Relaxed structures from a DFT study of the reaction O-Hf(C5H5)(NMe2)2* + H2O → O-Hf(C5H5)(NMe2)(OH)* + HNMe2 (co-reactant's ligand exchange; following O-H* + HfCp(NMe2)3 → O-Hf(C5H5)(NMe2)2* + HNMe2; the grafted Hf is bonded to one O and one OH of the surface) on hydroxylated hexagonal La2O3(0001), with 10.0 OH per nm²

They can include metastable forms and reference structures, such as a clean host or a free molecule. Learned potentials proposed many of the starting structures, and made any amorphous part.

A slab (C9H30HfLa36N2O61), relaxed in r2SCAN+rVV10 with the first 45 atoms held:
139
Lattice="11.7859 0 0 -5.893 10.2069 0 0 0 30" pbc="T T F"
O 1.963 1.134 6
O 5.891 1.134 6
O 9.82 1.134 6
O -0.001 4.536 6
O 3.927 4.536 6
O 7.856 4.536 6
O -1.966 7.938 6
O 1.963 7.938 6
O 5.891 7.938 6
La -0.001 2.267 6.603
La 3.928 2.267 6.603
La 7.856 2.267 6.603
La -1.965 5.67 6.603
La 1.963 5.67 6.603
La 5.892 5.67 6.603
La -3.93 9.072 6.603
La -0.001 9.072 6.603
La 3.928 9.072 6.603
O 3.926 0 8.106
O 7.855 0 8.106
O 11.784 0 8.106
O 1.962 3.402 8.106
O 5.891 3.402 8.106
O 9.82 3.402 8.106
O -0.002 6.805 8.106
O 3.926 6.805 8.106
O 7.855 6.805 8.106
La 1.96 1.131 9.585
La 5.888 1.131 9.585
La 9.817 1.131 9.585
La -0.005 4.533 9.585
La 3.924 4.533 9.585
La 7.853 4.533 9.585
La -1.969 7.936 9.585
La 1.96 7.936 9.585
La 5.888 7.936 9.585
O -0.004 2.265 10.241
O 3.924 2.265 10.241
O 7.853 2.265 10.241
O -1.968 5.668 10.241
O 1.96 5.668 10.241
O 5.889 5.668 10.241
O -3.933 9.07 10.241
O -0.004 9.07 10.241
O 3.924 9.07 10.241
O 5.903 1.035 12.027
O 9.875 1.151 12.025
O 5.912 7.96 11.956
O 1.88 1.176 12.052
O 4.015 4.545 12.067
O 7.803 4.536 12.107
O -1.963 7.929 12.132
O 1.89 7.882 12.121
O -0.018 4.588 12.315
La 3.918 2.206 12.722
La 7.881 2.198 12.696
La 2.093 5.632 12.74
La -2.086 5.663 12.745
La 5.891 5.788 12.726
La -3.985 9.121 12.743
La -0.011 9.07 12.684
La 3.948 9.064 12.726
La -0.026 2.268 12.784
O 4.054 7.067 14.184
O 5.95 2.701 14.275
O -4.084 7.301 14.275
O 9.307 3.107 14.364
O 2.606 3.3 14.354
O 5.583 9.814 14.374
O 3.619 0.286 14.459
O 2.307 10.198 14.465
H 5.915 3.615 14.672
O -1.832 5.796 15.105
O 1.666 5.943 15.098
O -0.073 8.691 15.057
O 0.133 2.368 15.204
O 5.975 5.134 15.186
La 5.888 7.741 15.709
La 5.863 0.781 15.85
La 9.975 1.167 15.766
La 3.728 4.725 15.808
La 2.077 8.078 15.809
La 8.103 4.437 15.905
La -2.16 7.983 15.922
La 2.113 1.443 15.98
La -0.011 4.639 15.951
O -4.31 9.334 16.636
O 7.711 2.131 16.788
O 4.382 2.545 16.787
O 4.023 6.659 17.14
O 7.875 6.526 17.23
O 1.874 3.778 17.326
O -0.24 6.93 17.307
O 3.733 9.432 17.316
O -1.666 3.608 17.39
O -1.758 9.995 17.416
H -4.055 9.323 17.565
H 7.848 1.865 17.724
H 4.284 2.392 17.732
O 1.118 9.518 17.714
O 0.03 1.407 17.885
H -0.328 2.314 17.92
H 0.421 8.858 17.87
H 4.001 7.128 17.976
H 7.788 6.624 18.182
H -0.391 6.666 18.22
H 9.726 3.55 18.263
H 1.936 3.696 18.281
H -1.443 10.022 18.324
H -0.437 0.891 18.65
H 5.792 8.701 18.598
H 1.763 6.583 18.724
Hf 2.869 9.58 19.057
H 6.191 2.325 19.358
H 6.065 0.573 19.582
N 8.04 1.306 19.569
H 8.317 3.399 19.568
C 2.006 7.212 19.569
C 5.923 9.165 19.577
H -4.863 9.635 19.591
H 9.798 2.429 19.834
N 4.872 10.139 19.819
C 6.628 1.456 19.882
C 8.729 2.484 20.04
H 4.147 6.726 19.968
H 0.08 8.246 20
C 3.262 7.295 20.217
C 1.117 8.078 20.25
H 5.94 8.369 20.342
H 6.464 1.617 20.959
C 11.014 0.535 21.121
H 0.039 1.281 21.077
H 8.61 2.638 21.125
C 3.145 8.212 21.283
C 1.821 8.693 21.308
H 10.126 1.028 21.515
H 5.432 9.994 21.866
H 3.934 8.497 21.96
H 1.423 9.423 21.997

A slab (C9H30HfLa36N2O61), relaxed in r2SCAN+rVV10 with the first 45 atoms held:
139
Lattice="11.7859 0 0 -5.893 10.2069 0 0 0 30" pbc="T T F"
O 1.963 1.134 6
O 5.891 1.134 6
O 9.82 1.134 6
O -0.001 4.536 6
O 3.927 4.536 6
O 7.856 4.536 6
O -1.966 7.938 6
O 1.963 7.938 6
O 5.891 7.938 6
La -0.001 2.267 6.603
La 3.928 2.267 6.603
La 7.856 2.267 6.603
La -1.965 5.67 6.603
La 1.963 5.67 6.603
La 5.892 5.67 6.603
La -3.93 9.072 6.603
La -0.001 9.072 6.603
La 3.928 9.072 6.603
O 3.926 0 8.106
O 7.855 0 8.106
O 11.784 0 8.106
O 1.962 3.402 8.106
O 5.891 3.402 8.106
O 9.82 3.402 8.106
O -0.002 6.805 8.106
O 3.926 6.805 8.106
O 7.855 6.805 8.106
La 1.96 1.131 9.585
La 5.888 1.131 9.585
La 9.817 1.131 9.585
La -0.005 4.533 9.585
La 3.924 4.533 9.585
La 7.853 4.533 9.585
La -1.969 7.936 9.585
La 1.96 7.936 9.585
La 5.888 7.936 9.585
O -0.004 2.265 10.241
O 3.924 2.265 10.241
O 7.853 2.265 10.241
O -1.968 5.668 10.241
O 1.96 5.668 10.241
O 5.889 5.668 10.241
O -3.933 9.07 10.241
O -0.004 9.07 10.241
O 3.924 9.07 10.241
O 5.902 1.035 12.027
O 9.874 1.149 12.025
O 5.913 7.961 11.957
O 1.879 1.177 12.053
O 4.016 4.544 12.065
O 7.805 4.537 12.108
O -1.963 7.93 12.13
O 1.889 7.882 12.12
O -0.017 4.588 12.317
La 3.917 2.207 12.723
La 7.881 2.199 12.696
La 2.096 5.632 12.742
La -2.085 5.665 12.744
La 5.889 5.788 12.726
La -3.982 9.12 12.741
La -0.01 9.07 12.685
La 3.944 9.061 12.728
La -0.028 2.268 12.784
O 4.053 7.06 14.177
O 5.952 2.703 14.275
O -4.081 7.307 14.279
O 9.31 3.103 14.365
O 2.61 3.303 14.357
O 5.569 9.81 14.384
O 3.618 0.289 14.46
O 2.3 10.196 14.468
H 5.914 3.618 14.671
O -1.834 5.796 15.104
O 1.665 5.943 15.097
O -0.078 8.691 15.057
O 0.135 2.363 15.203
O 5.975 5.136 15.184
La 5.886 7.741 15.708
La 5.863 0.784 15.847
La 9.976 1.163 15.765
La 3.728 4.73 15.812
La 2.066 8.076 15.818
La 8.103 4.435 15.904
La -0.012 4.637 15.947
La -2.162 7.982 15.925
La 2.116 1.445 15.983
O -4.314 9.335 16.64
O 7.712 2.133 16.788
O 4.385 2.549 16.788
O 4.024 6.66 17.144
O 7.877 6.524 17.231
O 1.873 3.777 17.325
O -0.231 6.921 17.296
O 3.731 9.426 17.326
O -1.664 3.61 17.389
O -1.755 9.993 17.417
H -4.065 9.321 17.57
H 7.845 1.868 17.724
H 4.292 2.409 17.736
O 1.118 9.533 17.715
O 0.025 1.413 17.888
H -0.338 2.319 17.918
H 0.405 8.894 17.882
H 4.004 7.171 17.955
H 7.787 6.615 18.184
H -0.372 6.669 18.214
H 9.726 3.557 18.262
H 1.924 3.697 18.281
H -1.468 10.049 18.332
H 5.794 8.715 18.614
H -0.443 0.901 18.654
H 1.769 6.59 18.72
Hf 2.864 9.588 19.064
H 6.181 2.324 19.348
H 6.062 0.574 19.597
N 8.035 1.315 19.575
H 8.308 3.408 19.559
C 2.006 7.218 19.566
C 5.92 9.181 19.593
H -4.868 9.657 19.609
H 9.79 2.444 19.836
N 4.863 10.151 19.83
C 6.621 1.464 19.884
C 8.72 2.499 20.039
H 4.147 6.741 19.966
H 0.073 8.244 19.995
C 3.259 7.304 20.217
C 1.112 8.08 20.246
H 5.938 8.387 20.358
H 6.456 1.639 20.959
C 10.997 0.55 21.131
H 0.017 1.301 21.091
H 8.598 2.661 21.122
C 3.135 8.219 21.286
C 1.81 8.696 21.307
H 10.104 1.037 21.521
H 5.417 10.011 21.878
H 3.922 8.506 21.965
H 1.407 9.422 21.998

A slab (C9H30HfLa36N2O61), relaxed in r2SCAN+rVV10 with the first 45 atoms held:
139
Lattice="11.7859 0 0 -5.893 10.2069 0 0 0 30" pbc="T T F"
O 1.963 1.134 6
O 5.891 1.134 6
O 9.82 1.134 6
O -0.001 4.536 6
O 3.927 4.536 6
O 7.856 4.536 6
O -1.966 7.938 6
O 1.963 7.938 6
O 5.891 7.938 6
La -0.001 2.267 6.603
La 3.928 2.267 6.603
La 7.856 2.267 6.603
La -1.965 5.67 6.603
La 1.963 5.67 6.603
La 5.892 5.67 6.603
La -3.93 9.072 6.603
La -0.001 9.072 6.603
La 3.928 9.072 6.603
O 3.926 0 8.106
O 7.855 0 8.106
O 11.784 0 8.106
O 1.962 3.402 8.106
O 5.891 3.402 8.106
O 9.82 3.402 8.106
O -0.002 6.805 8.106
O 3.926 6.805 8.106
O 7.855 6.805 8.106
La 1.96 1.131 9.585
La 5.888 1.131 9.585
La 9.817 1.131 9.585
La -0.005 4.533 9.585
La 3.924 4.533 9.585
La 7.853 4.533 9.585
La -1.969 7.936 9.585
La 1.96 7.936 9.585
La 5.888 7.936 9.585
O -0.004 2.265 10.241
O 3.924 2.265 10.241
O 7.853 2.265 10.241
O -1.968 5.668 10.241
O 1.96 5.668 10.241
O 5.889 5.668 10.241
O -3.933 9.07 10.241
O -0.004 9.07 10.241
O 3.924 9.07 10.241
O 5.902 1.026 12.024
O 9.877 1.153 12.035
O 4.017 4.549 12.047
O 5.904 7.951 11.953
O 1.877 1.19 12.05
O 7.825 4.566 12.092
O 1.875 7.882 12.107
O -1.956 7.913 12.151
O -0.018 4.573 12.318
La 3.932 2.224 12.689
La 7.879 2.225 12.68
La 2.092 5.636 12.744
La 5.892 5.774 12.718
La -3.988 9.125 12.7
La -0.01 9.064 12.705
La 3.922 9.053 12.716
La -0.031 2.263 12.791
La -2.065 5.641 12.808
O 5.945 2.749 14.19
O 4.059 7.044 14.171
O 9.356 3.21 14.294
O -4.053 7.35 14.291
O 5.542 9.806 14.326
O 8.106 0.049 14.418
O 3.637 0.243 14.379
O 2.652 3.318 14.369
H 5.936 3.628 14.656
O 1.671 5.937 15.056
O -0.098 8.62 15.143
O 6.002 5.165 15.184
O 0.18 2.291 15.293
O -1.769 5.86 15.261
La 9.921 1.213 15.679
La 5.861 7.781 15.664
La 5.914 0.795 15.767
La 3.768 4.803 15.813
La 2.261 1.478 15.925
La 2.029 8.042 15.927
La -2.273 8.095 15.86
La 8.144 4.493 15.982
La 0.048 4.567 16.016
O 7.732 2.125 16.668
O 4.552 2.654 16.69
O -4.459 9.46 16.696
O 7.75 6.624 17.221
O 4.035 6.776 17.179
O 4.063 0.03 17.251
O -1.735 3.637 17.332
O 1.986 3.66 17.34
O 3.645 9.639 17.286
H 7.558 1.995 17.638
H 4.417 2.4 17.609
O 0.66 6.523 17.615
H -4.18 9.333 17.609
O 1.061 9.591 17.741
H -0.201 0.45 17.884
H 4.04 7.43 17.886
H 10.001 2.952 18.03
H 7.484 6.671 18.144
H -0.509 7.11 18.101
H 0.302 9.159 18.147
H -1.738 9.863 18.132
H 2.124 3.652 18.291
O -1.42 7.622 18.323
H 1.14 6.152 18.36
H 0.362 2.043 18.465
H -2.029 6.938 18.62
C -0.185 1.123 18.74
H 6.717 3.664 19.024
Hf 2.772 10.196 18.97
N 10.262 1.416 19.209
H 8.473 3.462 19.179
H 2.674 6.981 19.261
N 7.354 1.685 19.406
H 5.232 1.868 19.354
H 0.424 0.62 19.518
C 7.516 3.116 19.565
H 5.826 0.279 19.84
C 6.035 1.347 19.907
C 2.772 7.815 19.937
H 4.979 8.124 20.004
H -1.06 3.265 20.157
C 3.99 8.41 20.333
C 10.385 2.245 20.399
H 0.665 8.273 20.479
H 7.439 3.437 20.618
C 1.717 8.497 20.586
H 9.439 2.322 20.932
H 5.915 1.639 20.964
H -0.657 1.828 21.098
C 3.687 9.456 21.234
C 2.286 9.505 21.397
H 4.404 10.106 21.71
H 7.637 0.005 22.007

A slab (C9H30HfLa36N2O61), relaxed in r2SCAN+rVV10 with the first 45 atoms held:
139
Lattice="11.7859 0 0 -5.893 10.2069 0 0 0 30" pbc="T T F"
O 1.963 1.134 6
O 5.892 1.134 6
O 9.82 1.134 6
O -0.001 4.536 6
O 3.927 4.536 6
O 7.856 4.536 6
O -1.966 7.938 6
O 1.963 7.938 6
O 5.892 7.938 6
La -0.001 2.267 6.603
La 3.928 2.267 6.603
La 7.856 2.267 6.603
La -1.965 5.67 6.603
La 1.963 5.67 6.603
La 5.892 5.67 6.603
La -3.93 9.072 6.603
La -0.001 9.072 6.603
La 3.928 9.072 6.603
O 3.926 0 8.106
O 7.855 0 8.106
O 11.784 0 8.106
O 1.962 3.402 8.106
O 5.891 3.402 8.106
O 9.82 3.402 8.106
O -0.002 6.805 8.106
O 3.926 6.805 8.106
O 7.855 6.805 8.106
La 1.96 1.131 9.585
La 5.888 1.131 9.585
La 9.817 1.131 9.585
La -0.005 4.533 9.585
La 3.924 4.533 9.585
La 7.853 4.533 9.585
La -1.969 7.936 9.585
La 1.96 7.936 9.585
La 5.888 7.936 9.585
O -0.004 2.265 10.241
O 3.924 2.265 10.241
O 7.853 2.265 10.241
O -1.968 5.668 10.241
O 1.96 5.668 10.241
O 5.889 5.668 10.241
O -3.933 9.07 10.241
O -0.004 9.07 10.241
O 3.924 9.07 10.241
O 5.898 1.03 12.028
O 9.871 1.147 12.028
O 5.91 7.967 11.96
O 1.878 1.172 12.055
O 4.016 4.546 12.074
O 7.798 4.543 12.102
O -1.96 7.92 12.134
O 1.906 7.887 12.123
O -0.013 4.591 12.29
La 3.916 2.203 12.712
La 7.876 2.204 12.692
La 2.092 5.633 12.733
La -2.082 5.653 12.742
La 5.89 5.798 12.736
La -0.007 9.062 12.679
La 3.954 9.066 12.747
La -0.033 2.272 12.765
La -3.979 9.114 12.754
O 4.096 7.092 14.21
O 5.927 2.711 14.264
O 9.285 3.134 14.342
O 2.595 3.281 14.347
O -4.097 7.302 14.304
O 5.635 9.831 14.4
O 8.199 0.032 14.486
O 3.604 0.26 14.463
H 5.922 3.625 14.667
O -0.048 8.722 15.045
O -1.805 5.815 15.097
O 1.709 5.921 15.08
O 0.087 2.387 15.176
O 5.972 5.124 15.197
La 5.889 7.773 15.738
La 5.899 0.794 15.821
La 9.937 1.194 15.772
La 3.738 4.692 15.806
La 2.039 1.438 15.904
La 8.112 4.479 15.894
La -2.111 7.984 15.945
La 2.043 8.043 15.883
La 0.004 4.65 15.965
O -4.161 9.335 16.715
O 7.672 2.208 16.781
O 4.299 2.408 16.801
O 4.029 6.615 17.159
O -0.089 6.84 17.202
O -1.656 3.527 17.347
O 1.884 3.759 17.313
O 7.897 6.524 17.259
O 3.822 9.406 17.309
O -1.332 9.701 17.599
H 7.864 1.93 17.703
H -4.222 9.265 17.672
O 1.268 9.617 17.703
H 4.287 2.442 17.763
O 0.097 1.371 17.864
H -0.282 2.27 17.899
H 4.002 7.043 18.017
H 0.339 9.441 17.974
H -0.181 7.024 18.14
H 9.742 3.499 18.224
H 7.847 6.604 18.215
H -1.91 10.136 18.229
H 1.915 3.663 18.268
H -0.353 0.844 18.643
H 5.818 8.598 18.625
H 1.784 6.624 18.764
Hf 2.952 9.611 19.046
H 6.39 2.486 19.411
H 6.169 0.734 19.497
N 8.189 1.371 19.554
C 2.031 7.272 19.593
C 5.992 9.095 19.583
H -4.773 9.523 19.571
H 8.51 3.454 19.658
N 4.987 10.116 19.812
C 6.778 1.558 19.867
H 9.973 2.448 19.864
H 4.15 6.732 20.037
H 0.133 8.386 19.961
C 8.906 2.509 20.079
C 1.158 8.182 20.238
C 3.278 7.331 20.259
H 5.995 8.322 20.369
H 6.611 1.646 20.953
C 11.162 0.512 21.107
H 0.211 1.231 21.051
H 8.795 2.615 21.172
C 3.172 8.275 21.304
C 1.863 8.796 21.295
H 10.296 1.036 21.507
H 5.563 9.965 21.853
H 3.958 8.551 21.988
H 1.476 9.552 21.962

A slab (C9H28HfLa36N2O60), relaxed in r2SCAN+rVV10 with the first 45 atoms held:
136
Lattice="11.7859 0 0 -5.893 10.2069 0 0 0 30" pbc="T T F"
O 1.963 1.134 6
O 5.892 1.134 6
O 9.82 1.134 6
O -0.001 4.536 6
O 3.927 4.536 6
O 7.856 4.536 6
O -1.966 7.938 6
O 1.963 7.938 6
O 5.892 7.938 6
La -0.001 2.267 6.603
La 3.928 2.267 6.603
La 7.856 2.267 6.603
La -1.965 5.67 6.603
La 1.963 5.67 6.603
La 5.892 5.67 6.603
La -3.93 9.072 6.603
La -0.001 9.072 6.603
La 3.928 9.072 6.603
O 3.926 0 8.106
O 7.855 0 8.106
O 11.784 0 8.106
O 1.962 3.402 8.106
O 5.891 3.402 8.106
O 9.82 3.402 8.106
O -0.002 6.805 8.106
O 3.926 6.805 8.106
O 7.855 6.805 8.106
La 1.96 1.131 9.585
La 5.888 1.131 9.585
La 9.817 1.131 9.585
La -0.005 4.533 9.585
La 3.924 4.533 9.585
La 7.853 4.533 9.585
La -1.969 7.936 9.585
La 1.96 7.936 9.585
La 5.888 7.936 9.585
O -0.004 2.265 10.241
O 3.924 2.265 10.241
O 7.853 2.265 10.241
O -1.968 5.668 10.241
O 1.96 5.668 10.241
O 5.889 5.668 10.241
O -3.933 9.07 10.241
O -0.004 9.07 10.241
O 3.924 9.07 10.241
O 5.891 1.04 12.024
O 9.882 1.141 12.038
O 4.003 4.559 12.046
O 5.919 7.95 11.965
O 1.869 1.181 12.066
O 7.816 4.561 12.091
O -1.96 7.917 12.13
O 1.894 7.879 12.11
O -0.012 4.577 12.293
La 3.92 2.234 12.687
La 7.876 2.217 12.673
La 5.88 5.772 12.729
La 3.937 9.042 12.736
La -3.974 9.113 12.73
La -0.004 9.066 12.668
La -0.038 2.275 12.786
La -2.068 5.644 12.776
La 2.09 5.64 12.765
O 5.932 2.796 14.185
O 4.083 7.013 14.151
O 9.321 3.155 14.302
O -4.028 7.346 14.332
O 8.104 0.065 14.417
O 3.645 0.319 14.412
O 2.652 3.323 14.377
O 5.569 9.783 14.38
H 5.925 3.667 14.667
O -0.106 8.681 15.031
O 1.676 5.925 15.129
O 5.995 5.176 15.249
O -1.776 5.786 15.168
O 0.163 2.315 15.275
La 5.884 0.812 15.702
La 9.893 1.219 15.688
La 5.899 7.775 15.7
La 3.747 4.794 15.836
La 2.197 1.465 15.89
La 8.133 4.47 15.962
La -2.134 7.964 15.952
La 1.954 8.059 15.953
La 0.014 4.596 16.092
O 7.657 2.152 16.669
O 4.42 2.525 16.732
O -4.325 9.413 16.73
O 3.98 6.778 17.166
O -1.749 3.515 17.312
O 7.899 6.589 17.264
O -0.038 6.862 17.277
O 3.623 9.608 17.283
O 1.95 3.7 17.376
O -1.577 9.873 17.458
H 7.524 1.994 17.64
H -4.077 9.24 17.645
H 4.403 2.498 17.694
O 1.061 9.636 17.691
H -0.223 0.385 17.861
H 3.974 7.438 17.868
H 0.122 9.491 17.926
H 9.981 2.876 18.05
H 7.839 6.565 18.223
H -0.056 7.049 18.219
H 4.079 0.12 18.269
H 2.071 3.733 18.329
H 0.362 1.947 18.508
C -0.191 1.019 18.748
Hf 2.727 10.143 18.956
H 6.832 3.69 19.087
N 10.266 1.297 19.247
H 2.202 6.942 19.15
H 8.571 3.406 19.266
N 7.372 1.676 19.431
H 5.266 1.976 19.396
H 0.424 0.472 19.492
C 7.595 3.092 19.628
H 5.781 0.331 19.803
C 2.457 7.729 19.846
H 4.689 7.74 19.809
C 6.042 1.383 19.921
C 3.763 8.151 20.187
H -1.01 3.085 20.288
C 10.406 2.063 20.475
H 0.467 8.439 20.541
C 1.544 8.517 20.583
H 7.512 3.392 20.686
H 5.93 1.633 20.99
H 9.459 2.142 21.007
C 3.653 9.199 21.13
H -0.652 1.592 21.158
C 2.281 9.42 21.381
H 4.476 9.732 21.58
H 1.869 10.168 22.042

A slab (C7H23HfLa36NO61), relaxed in r2SCAN+rVV10 with the first 45 atoms held:
129
Lattice="11.7859 0 0 -5.893 10.2069 0 0 0 30" pbc="T T F"
O 1.963 1.134 6
O 5.891 1.134 6
O 9.82 1.134 6
O -0.001 4.536 6
O 3.927 4.536 6
O 7.856 4.536 6
O -1.966 7.938 6
O 1.963 7.938 6
O 5.891 7.938 6
La -0.001 2.267 6.603
La 3.928 2.267 6.603
La 7.856 2.267 6.603
La -1.965 5.67 6.603
La 1.963 5.67 6.603
La 5.892 5.67 6.603
La -3.93 9.072 6.603
La -0.001 9.072 6.603
La 3.928 9.072 6.603
O 3.926 0 8.106
O 7.855 0 8.106
O 11.784 0 8.106
O 1.962 3.402 8.106
O 5.891 3.402 8.106
O 9.82 3.402 8.106
O -0.002 6.805 8.106
O 3.926 6.805 8.106
O 7.855 6.805 8.106
La 1.96 1.131 9.585
La 5.888 1.131 9.585
La 9.817 1.131 9.585
La -0.005 4.533 9.585
La 3.924 4.533 9.585
La 7.853 4.533 9.585
La -1.969 7.936 9.585
La 1.96 7.936 9.585
La 5.888 7.936 9.585
O -0.004 2.265 10.241
O 3.924 2.265 10.241
O 7.853 2.265 10.241
O -1.968 5.668 10.241
O 1.96 5.668 10.241
O 5.889 5.668 10.241
O -3.933 9.07 10.241
O -0.004 9.07 10.241
O 3.924 9.07 10.241
O 5.895 1.044 12.007
O 1.879 1.19 12.045
O 9.885 1.167 12.032
O 5.904 7.952 11.962
O 4.013 4.564 12.083
O 7.803 4.574 12.109
O 1.884 7.866 12.131
O -0.003 4.553 12.244
O -1.958 7.897 12.161
La 3.924 2.212 12.699
La 7.875 2.214 12.692
La 2.067 5.614 12.74
La 5.886 5.797 12.742
La -3.99 9.133 12.745
La -0.011 9.081 12.672
La 3.939 9.075 12.709
La -0.014 2.253 12.809
La -2.039 5.612 12.755
O 5.928 2.718 14.244
O 4.03 7.13 14.238
O 9.32 3.181 14.314
O 5.629 9.902 14.275
O 8.109 0.068 14.358
O 3.6 0.245 14.421
O 2.633 3.252 14.363
O -4.076 7.468 14.419
H 5.933 3.622 14.662
O -0.074 8.705 15.044
O -1.763 5.814 15.142
O 1.645 5.853 15.1
O 5.99 5.167 15.17
O 0.13 2.398 15.36
La 9.951 1.187 15.664
La 5.917 0.799 15.809
La 3.761 4.738 15.796
La 5.822 7.877 15.783
La 2.041 8.012 15.769
La 2.194 1.45 15.943
La 8.124 4.51 15.94
La -2.135 7.991 15.861
La -0.005 4.624 16.169
O 7.781 2.122 16.687
O 4.482 2.57 16.765
O 3.69 9.302 16.965
O -4.981 9.832 17.063
O 4.008 6.59 17.198
O 7.812 6.786 17.192
O -1.919 10.027 17.282
O 1.946 3.665 17.38
O -0.052 7.057 17.372
O -1.901 4.002 17.528
H 7.811 2.072 17.694
H 4.393 2.443 17.714
H -4.443 9.513 17.797
O 1.134 9.572 17.753
H 3.925 7.256 17.883
H 0.554 8.797 17.912
H -1.827 3.218 18.09
H 7.849 6.692 18.148
H 11.203 0.763 18.167
H -1.72 10.005 18.222
O 10.353 1.204 18.347
H 2.168 3.704 18.314
H -0.201 6.772 18.28
Hf 2.962 10.018 18.7
H 5.856 0.919 19.05
N 7.815 1.609 19.355
H 2.525 6.897 19.368
H 5.968 2.628 19.537
H 5.069 7.779 19.534
C 6.404 1.623 19.678
H 8.151 3.627 19.924
C 2.866 7.769 19.909
C 4.202 8.235 19.989
H 9.558 2.559 20.061
C 8.476 2.605 20.18
H 6.211 1.351 20.733
C 2.056 8.642 20.671
H 0.984 8.572 20.787
C 4.207 9.4 20.796
H 5.071 10.003 21.034
C 2.883 9.639 21.227
H 8.245 2.465 21.251
H 8.448 0.26 21.838

A slab (C7H23HfLa36NO61), relaxed in r2SCAN+rVV10 with the first 45 atoms held:
129
Lattice="11.7859 0 0 -5.893 10.2069 0 0 0 30" pbc="T T F"
O 1.963 1.134 6
O 5.891 1.134 6
O 9.82 1.134 6
O -0.001 4.536 6
O 3.927 4.536 6
O 7.856 4.536 6
O -1.966 7.938 6
O 1.963 7.938 6
O 5.891 7.938 6
La -0.001 2.267 6.603
La 3.928 2.267 6.603
La 7.856 2.267 6.603
La -1.965 5.67 6.603
La 1.963 5.67 6.603
La 5.892 5.67 6.603
La -3.93 9.072 6.603
La -0.001 9.072 6.603
La 3.928 9.072 6.603
O 3.926 0 8.106
O 7.855 0 8.106
O 11.784 0 8.106
O 1.962 3.402 8.106
O 5.891 3.402 8.106
O 9.82 3.402 8.106
O -0.002 6.805 8.106
O 3.926 6.805 8.106
O 7.855 6.805 8.106
La 1.96 1.131 9.585
La 5.888 1.131 9.585
La 9.817 1.131 9.585
La -0.005 4.533 9.585
La 3.924 4.533 9.585
La 7.853 4.533 9.585
La -1.969 7.936 9.585
La 1.96 7.936 9.585
La 5.888 7.936 9.585
O -0.004 2.265 10.241
O 3.924 2.265 10.241
O 7.853 2.265 10.241
O -1.968 5.668 10.241
O 1.96 5.668 10.241
O 5.889 5.668 10.241
O -3.933 9.07 10.241
O -0.004 9.07 10.241
O 3.924 9.07 10.241
O 5.901 1.041 12.02
O 1.891 1.21 12.04
O 9.869 1.169 12.002
O 5.906 7.945 11.96
O 4.009 4.575 12.085
O 7.806 4.57 12.13
O 1.879 7.855 12.145
O -0.001 4.553 12.245
O -1.959 7.892 12.164
La 3.932 2.218 12.708
La 7.888 2.202 12.706
La -2.028 5.611 12.742
La 5.886 5.798 12.737
La -0.018 9.074 12.669
La 3.944 9.09 12.705
La -4 9.158 12.738
La -0.031 2.227 12.819
La 2.056 5.604 12.75
O 5.669 10.002 14.146
O 5.956 2.714 14.268
O 9.32 3.123 14.346
O 4.049 7.185 14.285
O 8.175 0.026 14.401
O 3.598 0.262 14.411
O 2.682 3.269 14.396
O -4.09 7.504 14.43
H 5.916 3.627 14.665
O -0.076 8.707 15.046
O -1.782 5.791 15.133
O 1.651 5.869 15.13
O 5.977 5.172 15.164
O 0.137 2.476 15.353
La 2.062 8.055 15.748
La 5.899 0.798 15.822
La 10.05 1.151 15.752
La 3.759 4.759 15.843
La 5.844 7.867 15.788
La 2.18 1.46 15.944
La 8.113 4.461 15.906
La -2.14 7.977 15.854
La -0.012 4.656 16.201
O 7.805 2.081 16.733
O 4.503 2.59 16.801
O -5.303 10.02 16.897
O 3.61 9.338 17.084
O 4.048 6.634 17.233
O 7.797 6.763 17.154
O -1.986 10.047 17.224
O 1.933 3.666 17.413
O -0.146 7.071 17.407
O -1.918 4.013 17.559
H 7.708 2.054 17.732
H 4.407 2.433 17.746
O 1.02 9.552 17.75
H -5.723 10.171 17.754
H 3.935 7.359 17.854
H 0.456 8.75 17.864
H 9.686 3.231 18.089
H 7.817 6.706 18.114
H -1.921 9.988 18.181
H 2.203 3.698 18.334
H -0.338 6.781 18.306
O 10.263 1.131 18.52
Hf 2.79 10.009 18.773
H 5.681 0.772 19.121
H 10.592 1.746 19.177
H 2.381 6.892 19.298
N 7.588 1.596 19.423
H 5.676 2.482 19.622
H 4.879 7.807 19.699
C 6.18 1.508 19.752
C 2.657 7.743 19.905
H 9.225 2.768 20.087
H 7.685 3.618 20.053
C 3.972 8.23 20.107
C 8.155 2.64 20.251
C 1.771 8.574 20.631
H 0.695 8.484 20.655
H 6.008 1.218 20.806
C 3.889 9.364 20.952
H 8.013 2.444 21.33
C 2.531 9.564 21.287
H 4.723 9.965 21.284
H 8.033 0.156 21.898
